Relaxed crystal structures

Cs2Cr3S4 (Cm), relaxed in r2SCAN+rVV10:
{"group": "Cm", "cell": {"a": 6.191, "b": 15, "c": 5.944, "beta": 120.62}, "sites": [["Cs", "4b", 0, 0.176, 0], ["Cr", "2a", 0.0034, 0, 0.5247], ["Cr", "2a", 0.4842, 0, 0.9943], ["Cr", "2a", 0.5155, 0, 0.5089], ["S", "4b", 0.1735, 0.3925, 0.3345], ["S", "4b", 0.3302, 0.1076, 0.6555]]}

Mn3CrS4 (I222), relaxed in r2SCAN+rVV10:
{"group": "I222", "cell": {"a": 5.057, "b": 5.632, "c": 11.575}, "sites": [["Mn", "2a", 0, 0, 0], ["Mn", "4j", 0, 0.5, 0.2433], ["Cr", "2c", 0, 0, 0.5], ["S", "8k", 0.2376, 0.2536, 0.374]]}

Mn4CrS5 (I-4), relaxed in r2SCAN+rVV10:
{"group": "I-4", "cell": {"a": 9.123, "c": 4.949}, "sites": [["Cr", "2a", 0, 0, 0], ["Mn", "8g", 0.2054, 0.4076, -0.0035], ["S", "8g", 0.1039, 0.2022, 0.2299], ["S", "2d", 0, 0.5, 0.75]]}

Mn4CrS5 (C2221), relaxed in r2SCAN+rVV10:
{"group": "C222_1", "cell": {"a": 28.675, "b": 5.174, "c": 5.585}, "sites": [["Cr", "4a", 0.3501, 0, 0], ["Mn", "4a", 0.1502, 0, 0], ["Mn", "4a", 0.7528, 0, 0], ["Mn", "4a", 0.9487, 0, 0], ["Mn", "4a", 0.5485, 0, 0], ["S", "4b", 0, 0.2427, 0.25], ["S", "8c", 0.2005, 0.2623, 0.2462], ["S", "8c", 0.4004, 0.2415, 0.2513]]}

ZnCr2S4 (Fd-3m), relaxed in r2SCAN+rVV10:
{"group": "Fd-3m", "origin": 2, "cell": {"a": 9.967}, "sites": [["Zn", "8a", 0.125, 0.125, 0.125], ["Cr", "16d", 0.5, 0.5, 0.5], ["S", "32e", 0.2594, 0.2594, 0.2594]]}

Mn3FeCrS5 (C2221), relaxed in r2SCAN+rVV10:
{"group": "C222_1", "cell": {"a": 27.224, "b": 5.465, "c": 5.429}, "sites": [["Cr", "4a", 0.3483, 0, 0], ["Fe", "4a", 0.1504, 0, 0], ["Mn", "4a", 0.7473, 0, 0], ["Mn", "4a", 0.9476, 0, 0], ["Mn", "4a", 0.5506, 0, 0], ["S", "4b", 0, 0.2482, 0.25], ["S", "8c", 0.199, 0.2338, 0.2484], ["S", "8c", 0.3973, 0.2514, 0.2604]]}
